Relaxed structures: P63/mmc Ta2AlC(0001) on P63/mmc MnTe(10-12)

10 cells of Ta2AlC(0001) on 2 of MnTe(10-12), with [5-4-10] along [1-210]; the film is strained by +2.8% and −4.8% in the plane and +1.1% along its normal. The learned potential PET-MAD placed the film on the substrate, for up to three pairs of terminations. DFT then relaxed up to 6 Å on each side of the interface, with the rest of the substrate held and the rest of the film rigid, and the same atoms of each slab alone.

The interface (20 Al, 20 C, 40 Mn, 40 Ta and 40 Te atoms), relaxed in r2SCAN+rVV10:
160
Lattice="-8.2253 0 0 -4.1127 -9.6915 0 0 0 50.4" pbc="T T F"
Te -10.28 -6.806 6.658
Te -6.167 -6.806 6.658
Mn -8.224 -8.639 7.299
Mn -4.112 -8.639 7.299
Te -6.168 -1.223 7.422
Te -2.056 -1.223 7.422
Mn -6.171 -4.056 7.464
Mn -2.059 -4.056 7.464
Te -8.224 -4.363 9.347
Te -4.112 -4.363 9.347
Mn -10.281 -6.468 9.602
Mn -6.169 -6.468 9.602
Mn -8.223 -1.486 9.628
Mn -4.111 -1.486 9.628
Te -8.223 -8.381 10.165
Te -4.111 -8.381 10.165
Te -6.169 -1.801 11.851
Te -2.056 -1.801 11.851
Mn -10.282 -8.633 12.254
Mn -6.169 -8.633 12.254
Mn -8.225 -3.788 12.254
Mn -4.113 -3.788 12.254
Te -10.282 -5.774 12.656
Te -6.169 -5.774 12.656
Te -8.225 -8.875 14.266
Te -4.113 -8.875 14.266
Mn -8.225 -6.016 14.669
Mn -4.113 -6.016 14.669
Mn -6.169 -1.17 14.669
Mn -2.056 -1.17 14.669
Te -8.225 -3.156 15.071
Te -4.113 -3.156 15.071
Te -10.282 -6.257 16.681
Te -6.169 -6.257 16.681
Mn -8.225 -8.243 17.084
Mn -4.113 -8.243 17.084
Mn -6.169 -3.398 17.084
Mn -2.056 -3.398 17.084
Te -6.169 -0.539 17.486
Te -2.056 -0.539 17.486
Te -8.225 -3.639 19.096
Te -4.113 -3.639 19.096
Mn -10.282 -5.626 19.499
Mn -6.169 -5.626 19.499
Mn -8.225 -0.78 19.499
Mn -4.113 -0.78 19.499
Te -8.225 -7.612 19.901
Te -4.113 -7.612 19.901
Te -6.169 -1.021 21.511
Te -2.056 -1.021 21.511
Mn -10.282 -7.854 21.914
Mn -6.169 -7.854 21.914
Mn -8.225 -3.008 21.914
Mn -4.113 -3.008 21.914
Te -10.282 -4.994 22.316
Te -6.169 -4.994 22.316
Te -8.225 -8.095 23.926
Te -4.113 -8.095 23.926
Mn -8.225 -5.236 24.329
Mn -4.113 -5.236 24.329
Mn -6.169 -0.39 24.329
Mn -2.056 -0.39 24.329
Te -8.239 -2.383 24.743
Te -4.132 -2.406 24.818
Te -10.329 -5.521 26.406
Te -6.142 -5.471 26.469
Mn -4.144 -7.621 26.709
Mn -8.144 -7.536 26.671
Mn -6.282 -2.649 26.763
Mn -2.035 -2.614 26.782
Te -10.186 -9.522 27.207
Te -6.199 -9.516 27.186
Te -8.266 -2.847 28.83
Mn -10.274 -4.921 29.226
Mn -8.46 -9.614 29.476
Te -4.228 -7.159 29.514
Te -8.351 -6.786 29.472
Mn -6.27 -4.678 29.456
Te -3.877 -2.787 29.472
Mn -7.537 -0.24 29.472
Ta -10.521 -6.943 31.657
Ta -8.061 -5.042 31.747
Ta -8.442 -2.1 31.7
Ta -4.76 -8.912 31.777
Ta -7.671 -7.987 31.843
Ta -5.19 -6.005 31.828
Ta -2.714 -4.056 31.827
Ta -5.6 -3.109 31.781
Ta -3.15 -1.169 31.788
Ta -6.017 -0.192 31.807
C -6.52 -9.256 33.047
C -9.415 -8.26 33.026
C -4.042 -7.311 33.023
C -6.952 -6.33 33.031
C -9.818 -5.386 33.016
C -4.474 -4.389 33.039
C -7.365 -3.426 33.001
C -1.983 -2.456 33.012
C -4.874 -1.494 33.037
C -7.774 -0.527 33.042
Ta -8.285 -9.577 34.312
Ta -11.162 -8.6 34.289
Ta -5.829 -7.636 34.306
Ta -8.697 -6.663 34.315
Ta -3.342 -5.706 34.285
Ta -6.245 -4.715 34.296
Ta -9.106 -3.762 34.276
Ta -3.758 -2.79 34.315
Ta -6.643 -1.831 34.297
Ta -1.29 -0.861 34.291
Al -4.668 -8.951 36.54
Al -7.547 -7.982 36.54
Al -10.425 -7.013 36.54
Al -5.079 -6.044 36.54
Al -7.958 -5.075 36.54
Al -2.611 -4.106 36.54
Al -5.49 -3.136 36.54
Al -8.369 -2.167 36.54
Al -3.023 -1.198 36.54
Al -5.902 -0.229 36.54
Ta -8.274 -9.584 38.781
Ta -11.153 -8.615 38.781
Ta -5.806 -7.646 38.781
Ta -8.685 -6.677 38.781
Ta -3.339 -5.708 38.781
Ta -6.217 -4.739 38.781
Ta -9.096 -3.769 38.781
Ta -3.75 -2.8 38.781
Ta -6.629 -1.831 38.781
Ta -1.282 -0.862 38.781
C -6.508 -9.255 40.061
C -9.386 -8.286 40.061
C -4.04 -7.317 40.061
C -6.919 -6.348 40.061
C -9.798 -5.379 40.061
C -4.451 -4.41 40.061
C -7.33 -3.441 40.061
C -1.984 -2.471 40.061
C -4.863 -1.502 40.061
C -7.742 -0.533 40.061
Ta -4.749 -8.924 41.327
Ta -7.628 -7.955 41.327
Ta -10.506 -6.986 41.327
Ta -5.16 -6.017 41.327
Ta -8.039 -5.048 41.327
Ta -2.692 -4.079 41.327
Ta -5.571 -3.109 41.327
Ta -8.45 -2.14 41.327
Ta -3.104 -1.171 41.327
Ta -5.982 -0.202 41.327
Al -8.319 -9.571 43.565
Al -11.198 -8.602 43.565
Al -5.851 -7.632 43.565
Al -8.73 -6.663 43.565
Al -3.384 -5.694 43.565
Al -6.263 -4.725 43.565
Al -9.142 -3.756 43.565
Al -3.795 -2.787 43.565
Al -6.674 -1.818 43.565
Al -1.328 -0.848 43.565

The strained slab of P63/mmc Ta2AlC(0001) alone (20 Al, 20 C and 40 Ta atoms), relaxed in r2SCAN+rVV10:
80
Lattice="-8.2253 0 0 -4.1127 -9.6915 0 0 0 25.6" pbc="T T F"
Ta -4.777 -8.914 6.948
Ta -7.656 -7.945 6.948
Ta -10.535 -6.975 6.948
Ta -5.189 -6.006 6.948
Ta -8.068 -5.037 6.948
Ta -2.721 -4.068 6.948
Ta -5.6 -3.099 6.948
Ta -8.479 -2.13 6.948
Ta -3.132 -1.161 6.948
Ta -6.011 -0.191 6.948
C -6.532 -9.242 8.168
C -9.411 -8.273 8.168
C -4.065 -7.304 8.168
C -6.944 -6.335 8.168
C -9.823 -5.365 8.168
C -4.476 -4.396 8.168
C -7.355 -3.427 8.168
C -2.009 -2.458 8.168
C -4.887 -1.489 8.168
C -7.766 -0.52 8.168
Ta -8.292 -9.569 9.443
Ta -11.171 -8.6 9.443
Ta -5.824 -7.631 9.443
Ta -8.703 -6.662 9.443
Ta -3.356 -5.693 9.443
Ta -6.235 -4.724 9.443
Ta -9.114 -3.755 9.443
Ta -3.768 -2.785 9.443
Ta -6.646 -1.816 9.443
Ta -1.3 -0.847 9.443
Al -4.681 -8.947 11.69
Al -7.56 -7.977 11.69
Al -10.438 -7.008 11.69
Al -5.092 -6.039 11.69
Al -7.971 -5.07 11.69
Al -2.624 -4.101 11.69
Al -5.503 -3.132 11.69
Al -8.382 -2.163 11.69
Al -3.036 -1.193 11.69
Al -5.915 -0.224 11.69
Ta -8.287 -9.58 13.932
Ta -11.166 -8.611 13.932
Ta -5.819 -7.641 13.932
Ta -8.698 -6.672 13.932
Ta -3.352 -5.703 13.932
Ta -6.231 -4.734 13.932
Ta -9.11 -3.765 13.932
Ta -3.763 -2.796 13.932
Ta -6.642 -1.827 13.932
Ta -1.295 -0.857 13.932
C -6.521 -9.251 15.211
C -9.4 -8.282 15.211
C -4.053 -7.312 15.211
C -6.932 -6.343 15.211
C -9.811 -5.374 15.211
C -4.464 -4.405 15.211
C -7.343 -3.436 15.211
C -1.997 -2.467 15.211
C -4.876 -1.498 15.211
C -7.755 -0.528 15.211
Ta -4.762 -8.92 16.477
Ta -7.641 -7.95 16.477
Ta -10.52 -6.981 16.477
Ta -5.173 -6.012 16.477
Ta -8.052 -5.043 16.477
Ta -2.705 -4.074 16.477
Ta -5.584 -3.105 16.477
Ta -8.463 -2.136 16.477
Ta -3.117 -1.166 16.477
Ta -5.996 -0.197 16.477
Al -8.332 -9.566 18.715
Al -11.211 -8.597 18.715
Al -5.865 -7.628 18.715
Al -8.743 -6.659 18.715
Al -3.397 -5.689 18.715
Al -6.276 -4.72 18.715
Al -9.155 -3.751 18.715
Al -3.808 -2.782 18.715
Al -6.687 -1.813 18.715
Al -1.341 -0.844 18.715

The interface (20 Al, 20 C, 40 Mn, 40 Ta and 40 Te atoms), relaxed in r2SCAN+rVV10:
160
Lattice="-8.2253 0 0 -4.1127 -9.6915 0 0 0 50.4" pbc="T T F"
Te -10.28 -6.806 6.623
Te -6.167 -6.806 6.623
Mn -8.224 -8.639 7.263
Mn -4.112 -8.639 7.263
Mn -6.171 -4.056 7.429
Mn -2.059 -4.056 7.429
Te -6.168 -1.223 7.387
Te -2.056 -1.223 7.387
Te -8.224 -4.363 9.311
Te -4.112 -4.363 9.311
Mn -10.281 -6.468 9.567
Mn -6.169 -6.468 9.567
Mn -8.223 -1.486 9.593
Mn -4.111 -1.486 9.593
Te -8.223 -8.381 10.13
Te -4.111 -8.381 10.13
Te -6.169 -1.801 11.816
Te -2.056 -1.801 11.816
Mn -10.282 -8.633 12.218
Mn -6.169 -8.633 12.218
Mn -8.225 -3.788 12.218
Mn -4.113 -3.788 12.218
Te -10.282 -5.774 12.621
Te -6.169 -5.774 12.621
Te -8.225 -8.875 14.231
Te -4.113 -8.875 14.231
Mn -8.225 -6.016 14.633
Mn -4.113 -6.016 14.633
Mn -6.169 -1.17 14.633
Mn -2.056 -1.17 14.633
Te -8.225 -3.156 15.036
Te -4.113 -3.156 15.036
Te -10.282 -6.257 16.646
Te -6.169 -6.257 16.646
Mn -8.225 -8.243 17.048
Mn -4.113 -8.243 17.048
Mn -6.169 -3.398 17.048
Mn -2.056 -3.398 17.048
Te -6.169 -0.539 17.451
Te -2.056 -0.539 17.451
Te -8.225 -3.639 19.061
Te -4.113 -3.639 19.061
Mn -10.282 -5.626 19.463
Mn -6.169 -5.626 19.463
Mn -8.225 -0.78 19.463
Mn -4.113 -0.78 19.463
Te -8.225 -7.612 19.866
Te -4.113 -7.612 19.866
Te -6.169 -1.021 21.476
Te -2.056 -1.021 21.476
Mn -10.282 -7.854 21.878
Mn -6.169 -7.854 21.878
Mn -8.225 -3.008 21.878
Mn -4.113 -3.008 21.878
Te -10.282 -4.994 22.281
Te -6.169 -4.994 22.281
Te -8.225 -8.095 23.891
Te -4.113 -8.095 23.891
Mn -8.225 -5.236 24.293
Mn -4.113 -5.236 24.293
Mn -6.169 -0.39 24.293
Mn -2.056 -0.39 24.293
Te -8.221 -2.354 24.684
Te -4.108 -2.367 24.729
Te -10.277 -5.456 26.274
Te -6.154 -5.471 26.333
Mn -8.156 -7.509 26.642
Mn -4.085 -7.515 26.628
Mn -6.191 -2.61 26.681
Mn -2.024 -2.535 26.725
Te -10.225 -9.437 27.149
Te -6.118 -9.437 27.273
Te -8.176 -2.845 28.708
Te -4.049 -2.777 28.833
Mn -2.044 -4.682 29.081
Mn -6.136 -4.702 29.156
Mn -8.326 -9.655 29.261
Te -4.118 -6.798 29.379
Te -8.367 -6.706 29.412
Mn -7.713 -0.204 29.358
Al -6.329 -3.59 31.636
Al -3.464 -2.504 31.643
Al -8.761 -1.353 31.624
Al -6.002 -0.491 31.558
Al -7.212 -9.298 31.673
Al -4.306 -8.359 31.679
Al -6.78 -6.309 31.706
Al -3.874 -5.37 31.716
Al -9.432 -4.38 31.657
Al -9.582 -7.355 31.751
Ta -7.095 -1.874 33.836
Ta -5.46 -9.615 33.907
Ta -10.807 -8.662 33.869
Ta -7.916 -7.694 33.897
Ta -5.05 -6.709 33.874
Ta -10.393 -5.75 33.897
Ta -7.542 -4.772 33.871
Ta -4.628 -3.809 33.875
Ta -1.758 -2.812 33.861
Ta -4.231 -0.911 33.882
C -9.053 -8.983 35.15
C -3.299 -7.042 35.148
C -5.765 -5.098 35.143
C -2.874 -4.124 35.144
C -8.233 -3.153 35.13
C -5.355 -2.201 35.141
C -7.811 -0.26 35.143
C -6.171 -8.004 35.163
C -8.641 -6.073 35.153
C -2.478 -1.22 35.151
Ta -7.3 -9.304 36.426
Ta -4.416 -8.331 36.422
Ta -9.766 -7.366 36.417
Ta -6.885 -6.39 36.419
Ta -4.008 -5.421 36.419
Ta -9.351 -4.449 36.414
Ta -6.478 -3.483 36.405
Ta -3.594 -2.518 36.416
Ta -0.716 -1.548 36.415
Ta -6.069 -0.584 36.413
Al -5.57 -9.653 38.655
Al -10.916 -8.684 38.655
Al -8.037 -7.715 38.655
Al -5.159 -6.746 38.655
Al -10.505 -5.777 38.655
Al -7.626 -4.808 38.655
Al -4.747 -3.839 38.655
Al -1.869 -2.869 38.655
Al -7.215 -1.9 38.655
Al -4.336 -0.931 38.655
Ta -7.309 -9.319 40.879
Ta -4.43 -8.35 40.879
Ta -9.777 -7.38 40.879
Ta -6.898 -6.411 40.879
Ta -4.019 -5.442 40.879
Ta -9.366 -4.473 40.879
Ta -6.487 -3.504 40.879
Ta -3.608 -2.535 40.879
Ta -0.729 -1.565 40.879
Ta -6.075 -0.596 40.879
C -9.069 -8.986 42.166
C -6.19 -8.017 42.166
C -3.311 -7.048 42.166
C -8.657 -6.079 42.166
C -5.779 -5.11 42.166
C -2.9 -4.141 42.166
C -8.246 -3.172 42.166
C -5.367 -2.202 42.166
C -2.488 -1.233 42.166
C -7.835 -0.264 42.166
Ta -5.5 -9.632 43.459
Ta -10.846 -8.663 43.459
Ta -7.967 -7.694 43.459
Ta -5.088 -6.724 43.459
Ta -10.435 -5.755 43.459
Ta -7.556 -4.786 43.459
Ta -4.677 -3.817 43.459
Ta -1.798 -2.848 43.459
Ta -7.144 -1.879 43.459
Ta -4.266 -0.909 43.459

The strained slab of P63/mmc Ta2AlC(0001) alone (20 Al, 20 C and 40 Ta atoms), relaxed in r2SCAN+rVV10:
80
Lattice="-8.2253 0 0 -4.1127 -9.6915 0 0 0 25.6" pbc="T T F"
Al -7.128 -9.243 6.88
Al -4.249 -8.274 6.88
Al -9.595 -7.305 6.88
Al -6.716 -6.335 6.88
Al -3.837 -5.366 6.88
Al -9.184 -4.397 6.88
Al -6.305 -3.428 6.88
Al -3.426 -2.459 6.88
Al -8.773 -1.49 6.88
Al -5.894 -0.52 6.88
Ta -5.376 -9.596 9.133
Ta -10.722 -8.627 9.132
Ta -7.843 -7.658 9.132
Ta -4.965 -6.689 9.132
Ta -10.311 -5.72 9.132
Ta -7.432 -4.75 9.132
Ta -4.553 -3.781 9.132
Ta -1.674 -2.812 9.132
Ta -7.021 -1.843 9.132
Ta -4.142 -0.874 9.132
C -8.98 -8.948 10.398
C -6.101 -7.979 10.398
C -3.223 -7.01 10.398
C -8.569 -6.041 10.398
C -5.69 -5.072 10.398
C -2.811 -4.103 10.398
C -8.158 -3.134 10.398
C -5.279 -2.164 10.398
C -2.4 -1.195 10.398
C -7.747 -0.226 10.398
Ta -7.233 -9.269 11.675
Ta -4.354 -8.3 11.675
Ta -9.7 -7.33 11.675
Ta -6.821 -6.361 11.675
Ta -3.942 -5.392 11.675
Ta -9.289 -4.423 11.675
Ta -6.41 -3.454 11.675
Ta -3.531 -2.485 11.675
Ta -0.652 -1.516 11.675
Ta -5.999 -0.546 11.675
Al -5.498 -9.623 13.913
Al -10.845 -8.654 13.913
Al -7.966 -7.685 13.913
Al -5.087 -6.716 13.913
Al -10.433 -5.747 13.913
Al -7.555 -4.778 13.913
Al -4.676 -3.809 13.913
Al -1.797 -2.839 13.913
Al -7.143 -1.87 13.913
Al -4.264 -0.901 13.913
Ta -7.238 -9.289 16.136
Ta -4.359 -8.319 16.136
Ta -9.705 -7.35 16.136
Ta -6.826 -6.381 16.136
Ta -3.947 -5.412 16.136
Ta -9.294 -4.443 16.136
Ta -6.415 -3.474 16.136
Ta -3.536 -2.505 16.136
Ta -0.657 -1.536 16.136
Ta -6.004 -0.566 16.136
C -8.997 -8.957 17.423
C -6.118 -7.987 17.423
C -3.239 -7.018 17.423
C -8.586 -6.049 17.423
C -5.707 -5.08 17.423
C -2.828 -4.111 17.423
C -8.174 -3.142 17.423
C -5.296 -2.172 17.423
C -2.417 -1.203 17.423
C -7.763 -0.234 17.423
Ta -5.428 -9.602 18.716
Ta -10.774 -8.633 18.716
Ta -7.895 -7.663 18.716
Ta -5.016 -6.694 18.716
Ta -10.363 -5.725 18.716
Ta -7.484 -4.756 18.716
Ta -4.605 -3.787 18.716
Ta -1.726 -2.818 18.716
Ta -7.073 -1.849 18.716
Ta -4.194 -0.879 18.716
